Relaxed structures from a DFT study of N at the coincidence interface of Ru(0001) with Ta-terminated WC-type TaN(0001)

They can include metastable forms and reference structures, such as a clean host or a free molecule. Learned potentials proposed many of the starting structures, and made any amorphous part.

A slab (N40Ru96Ta52), relaxed in r2SCAN with the first 42 atoms held:
188
Lattice="10.8172 0 0 -5.4086 9.368 0 0 0 34.49" pbc="T T F"
N 2.883 0.714 13.628
N 8.751 2.142 13.628
N 0.848 2.871 13.631
N 4.58 6.51 13.628
N -3.352 7.194 13.631
N 2.492 8.67 13.631
N 5.404 9.367 13.605
N 5.805 1.44 13.663
N 3.747 3.616 13.663
N 6.661 4.31 13.663
N -1.231 5.018 13.668
N 1.672 5.795 13.668
N -0.453 7.921 13.668
Ta 4.495 0.215 15.116
Ta 7.492 1 15.118
Ta -0.374 1.65 15.082
Ta 2.523 2.375 15.118
Ta 5.404 3.122 15.115
Ta 8.376 3.787 15.116
Ta 0.52 4.523 15.118
Ta 3.342 5.363 15.116
Ta 6.198 5.991 15.118
Ta -1.757 6.651 15.118
Ta 1.225 7.56 15.118
Ta 4.16 8.221 15.082
Ta -3.798 8.863 15.082
Ru 4.09 2.314 17.349
Ru 6.762 2.387 17.349
Ru 5.362 4.665 17.349
Ru 2.726 0.024 17.378
Ru 1.235 2.34 17.374
Ru 9.427 2.351 17.378
Ru 2.607 4.584 17.386
Ru -2.748 4.813 17.386
Ru 4.06 6.991 17.378
Ru -4.005 7.124 17.374
Ru 0.128 9.337 17.386
Ru 2.757 9.27 17.374
Ru 5.404 9.367 17.368
Ru -0.106 4.707 17.526
Ru 1.378 6.925 17.526
Ru -1.285 7.102 17.526
N 0.204 6.182 5.577
Ta -1.723 6.742 6.448
Ta 4.539 0.317 6.511
Ta 7.449 0.985 6.514
Ta -0.454 1.65 6.504
Ta 2.47 2.425 6.51
Ta 5.379 3.142 6.529
Ta 8.254 3.793 6.51
Ta 0.294 4.446 6.455
Ta 3.378 5.276 6.514
Ta 6.237 5.996 6.516
Ta 1.21 7.598 6.457
Ta 4.141 8.164 6.5
Ta -3.738 8.891 6.5
N -3.33 7.204 7.95
N 2.899 0.73 7.974
N 5.807 1.454 7.984
N 8.718 2.15 7.977
N 0.843 2.854 7.982
N 3.743 3.613 7.983
N 6.643 4.32 7.986
N -1.263 5.016 7.956
N 1.691 5.761 7.975
N 4.583 6.481 7.971
N -0.42 7.953 7.954
N 2.518 8.662 7.982
N 5.403 9.363 7.963
Ta 0.418 4.565 9.347
Ta -1.664 6.722 9.347
Ta 1.246 7.443 9.348
Ta 4.568 0.242 9.37
Ta 7.483 0.959 9.372
Ta -0.418 1.678 9.361
Ta 2.491 2.403 9.371
Ta 5.401 3.124 9.383
Ta 8.316 3.839 9.37
Ta 3.32 5.29 9.366
Ta 6.24 6.003 9.37
Ta 4.16 8.168 9.36
Ta -3.748 8.886 9.357
N 2.907 0.721 10.798
N 5.815 1.44 10.813
N 8.731 2.161 10.801
N 0.831 2.889 10.797
N 3.739 3.607 10.814
N 6.655 4.321 10.811
N -1.247 5.045 10.796
N 1.657 5.77 10.795
N 4.575 6.485 10.801
N -3.326 7.199 10.793
N -0.425 7.921 10.796
N 2.486 8.645 10.798
N 5.406 9.366 10.787
Ta 4.563 0.236 12.242
Ta 7.478 0.959 12.239
Ta -0.416 1.682 12.222
Ta 2.494 2.407 12.239
Ta 8.325 3.837 12.242
Ta 0.419 4.568 12.239
Ta 3.326 5.293 12.241
Ta 6.241 6 12.238
Ta -1.668 6.717 12.239
Ta 1.236 7.45 12.24
Ta 4.154 8.169 12.222
Ta -3.75 8.883 12.222
Ta 5.404 3.122 12.251
Ru 1.35 0.782 19.501
Ru 4.094 0.776 19.524
Ru 6.78 0.801 19.535
Ru 9.457 0.782 19.501
Ru -0.03 3.121 19.549
Ru 2.704 3.091 19.536
Ru 5.403 3.123 19.513
Ru 8.09 3.162 19.525
Ru 4.025 5.43 19.525
Ru 6.726 5.476 19.535
Ru -2.699 7.829 19.548
Ru 2.712 7.787 19.548
Ru 5.403 7.803 19.501
Ru 1.341 5.42 19.598
Ru -1.393 5.492 19.597
Ru 0.036 7.823 19.597
Ru 2.703 0.01 21.641
Ru 8.118 0 21.64
Ru 1.343 2.332 21.64
Ru 4.056 2.337 21.641
Ru 6.757 2.347 21.641
Ru 9.449 2.338 21.641
Ru 5.398 4.681 21.641
Ru 4.06 7.017 21.64
Ru 6.751 7.034 21.64
Ru 5.404 9.367 21.621
Ru 5.417 0.015 21.653
Ru -0.017 4.677 21.678
Ru 2.707 4.663 21.653
Ru 8.088 4.686 21.653
Ru -1.356 7.039 21.678
Ru 1.359 7.018 21.677
Ru 1.344 0.778 23.798
Ru 4.052 0.78 23.805
Ru 6.759 0.783 23.807
Ru 9.462 0.781 23.798
Ru -0.008 3.117 23.802
Ru 2.698 3.118 23.807
Ru 5.402 3.123 23.796
Ru 8.107 3.125 23.805
Ru -1.363 5.465 23.807
Ru 1.348 5.461 23.807
Ru 4.048 5.464 23.805
Ru 6.751 5.468 23.806
Ru -2.714 7.811 23.802
Ru -0.003 7.811 23.807
Ru 2.703 7.808 23.802
Ru 5.401 7.809 23.798
Ru 2.697 0.001 25.942
Ru 5.402 0.002 25.942
Ru 10.811 0 25.942
Ru 1.344 2.34 25.941
Ru 4.051 2.343 25.942
Ru 6.752 2.342 25.942
Ru 9.457 2.34 25.942
Ru -0.007 4.682 25.945
Ru 2.699 4.683 25.942
Ru 5.403 4.682 25.941
Ru 8.104 4.683 25.942
Ru -1.36 7.027 25.945
Ru 1.347 7.026 25.945
Ru 4.052 7.026 25.942
Ru 6.754 7.028 25.941
Ru 2.7 9.367 25.941
Ru 1.347 0.782 27.987
Ru 4.053 0.784 27.988
Ru 6.754 0.78 27.989
Ru 9.459 0.781 27.987
Ru -0.008 3.123 27.986
Ru 2.698 3.124 27.989
Ru 5.402 3.123 27.99
Ru 8.104 3.122 27.988
Ru -1.36 5.466 27.986
Ru 1.347 5.462 27.986
Ru 4.053 5.462 27.988
Ru 6.757 5.464 27.989
Ru -2.709 7.808 27.986
Ru -0.003 7.808 27.985
Ru 2.699 7.805 27.986
Ru 5.404 7.806 27.987

A slab (N40Ru96Ta52), relaxed in r2SCAN with the first 42 atoms held:
188
Lattice="10.8172 0 0 -5.4086 9.368 0 0 0 34.49" pbc="T T F"
N 2.883 0.714 13.628
N 8.751 2.142 13.628
N 0.848 2.871 13.631
N 4.58 6.51 13.628
N -3.352 7.194 13.631
N 2.492 8.67 13.631
N 5.404 9.367 13.605
N 5.805 1.44 13.663
N 3.747 3.616 13.663
N 6.661 4.31 13.663
N -1.231 5.018 13.668
N 1.672 5.795 13.668
N -0.453 7.921 13.668
Ta 4.495 0.215 15.116
Ta 7.492 1 15.118
Ta -0.374 1.65 15.082
Ta 2.523 2.375 15.118
Ta 5.404 3.122 15.115
Ta 8.376 3.787 15.116
Ta 0.52 4.523 15.118
Ta 3.342 5.363 15.116
Ta 6.198 5.991 15.118
Ta -1.757 6.651 15.118
Ta 1.225 7.56 15.118
Ta 4.16 8.221 15.082
Ta -3.798 8.863 15.082
Ru 4.09 2.314 17.349
Ru 6.762 2.387 17.349
Ru 5.362 4.665 17.349
Ru 2.726 0.024 17.378
Ru 1.235 2.34 17.374
Ru 9.427 2.351 17.378
Ru 2.607 4.584 17.386
Ru -2.748 4.813 17.386
Ru 4.06 6.991 17.378
Ru -4.005 7.124 17.374
Ru 0.128 9.337 17.386
Ru 2.757 9.27 17.374
Ru 5.404 9.367 17.368
Ru -0.106 4.707 17.526
Ru 1.378 6.925 17.526
Ru -1.285 7.102 17.526
Ta 4.573 0.239 6.505
Ta 7.483 0.96 6.504
Ta -0.42 1.682 6.5
Ta 2.493 2.402 6.504
Ta 5.405 3.122 6.507
Ta 8.317 3.843 6.505
Ta 0.412 4.564 6.506
Ta 3.324 5.283 6.505
Ta 6.237 6.003 6.504
Ta -1.667 6.724 6.506
Ta 1.243 7.445 6.506
Ta 4.156 8.165 6.5
Ta -3.747 8.886 6.5
N 10.813 -0.001 7.963
N 2.909 0.721 7.968
N 5.819 1.441 7.972
N 8.732 2.162 7.968
N 0.829 2.884 7.968
N 3.741 3.603 7.972
N 6.653 4.322 7.972
N -1.252 5.043 7.972
N 1.66 5.765 7.972
N 4.573 6.484 7.968
N -3.332 7.204 7.968
N -0.421 7.926 7.972
N 2.49 8.647 7.968
Ta 4.571 0.24 9.365
Ta 7.483 0.96 9.362
Ta -0.419 1.681 9.356
Ta 2.493 2.403 9.362
Ta 5.404 3.122 9.367
Ta 8.318 3.841 9.365
Ta 0.413 4.564 9.366
Ta 3.325 5.285 9.365
Ta 6.238 6.003 9.362
Ta -1.668 6.723 9.366
Ta 1.242 7.446 9.366
Ta 4.156 8.167 9.356
Ta -3.748 8.886 9.356
N 10.813 -0.001 10.786
N 2.908 0.721 10.797
N 5.817 1.44 10.806
N 8.732 2.16 10.797
N 0.832 2.886 10.798
N 3.742 3.606 10.806
N 6.655 4.32 10.806
N -1.249 5.042 10.807
N 1.66 5.768 10.807
N 4.574 6.484 10.797
N -3.33 7.2 10.798
N -0.423 7.924 10.807
N 2.486 8.648 10.798
Ta 4.564 0.237 12.241
Ta 7.479 0.96 12.236
Ta -0.416 1.681 12.221
Ta 2.495 2.406 12.236
Ta 5.404 3.122 12.245
Ta 8.323 3.837 12.241
Ta 0.42 4.567 12.245
Ta 3.326 5.293 12.241
Ta 6.24 6 12.236
Ta -1.669 6.717 12.245
Ta 1.237 7.451 12.245
Ta 4.154 8.169 12.221
Ta -3.75 8.883 12.221
Ru 1.352 0.783 19.508
Ru 4.093 0.776 19.526
Ru 6.78 0.801 19.536
Ru 9.454 0.784 19.507
Ru -0.03 3.12 19.547
Ru 2.704 3.091 19.536
Ru 5.402 3.123 19.511
Ru 8.09 3.161 19.526
Ru 4.025 5.43 19.526
Ru 6.725 5.476 19.536
Ru -2.7 7.829 19.546
Ru 2.713 7.787 19.547
Ru 5.402 7.8 19.508
Ru 1.34 5.42 19.597
Ru -1.394 5.492 19.597
Ru 0.035 7.824 19.596
Ru 2.705 0.011 21.645
Ru 8.114 0.003 21.646
Ru 10.812 -0.001 21.609
Ru 1.346 2.334 21.645
Ru 4.055 2.336 21.642
Ru 6.756 2.347 21.643
Ru 9.445 2.341 21.645
Ru 5.396 4.681 21.642
Ru 4.058 7.013 21.645
Ru 6.749 7.03 21.645
Ru 5.416 0.018 21.652
Ru -0.019 4.677 21.676
Ru 2.709 4.663 21.652
Ru 8.084 4.685 21.653
Ru -1.357 7.039 21.676
Ru 1.358 7.018 21.675
Ru 1.344 0.78 23.798
Ru 4.049 0.78 23.81
Ru 6.759 0.782 23.813
Ru 9.459 0.782 23.798
Ru -0.009 3.118 23.786
Ru 2.695 3.118 23.812
Ru 5.401 3.123 23.801
Ru 8.107 3.124 23.811
Ru -1.366 5.465 23.799
Ru 1.347 5.461 23.799
Ru 4.047 5.466 23.811
Ru 6.749 5.47 23.812
Ru -2.714 7.811 23.787
Ru -0.005 7.812 23.799
Ru 2.702 7.808 23.786
Ru 5.4 7.808 23.798
Ru 5.399 0.003 25.942
Ru 10.809 0 25.886
Ru 4.047 2.343 25.945
Ru 6.752 2.341 25.946
Ru -0.009 4.692 25.94
Ru 2.699 4.682 25.942
Ru 5.401 4.684 25.945
Ru 8.101 4.683 25.942
Ru -1.354 7.022 25.94
Ru 1.338 7.022 25.939
Ru 2.691 0.007 25.956
Ru 8.111 0.004 25.955
Ru 1.345 2.335 25.954
Ru 9.453 2.334 25.956
Ru 4.056 7.028 25.956
Ru 6.745 7.029 25.954
Ru 4.036 0.785 27.997
Ru 6.766 0.779 27.997
Ru 2.687 3.113 27.998
Ru 5.4 3.124 27.989
Ru 8.108 3.109 27.996
Ru -0.009 3.194 27.977
Ru -1.361 5.466 27.984
Ru 1.344 5.463 27.985
Ru 4.058 5.475 27.996
Ru 6.747 5.478 27.999
Ru -2.651 7.773 27.977
Ru -0.006 7.808 27.984
Ru 2.636 7.771 27.977
Ru 1.423 0.827 28.05
Ru 9.378 0.827 28.052
Ru 5.402 7.716 28.051
N 10.81 0 29.02
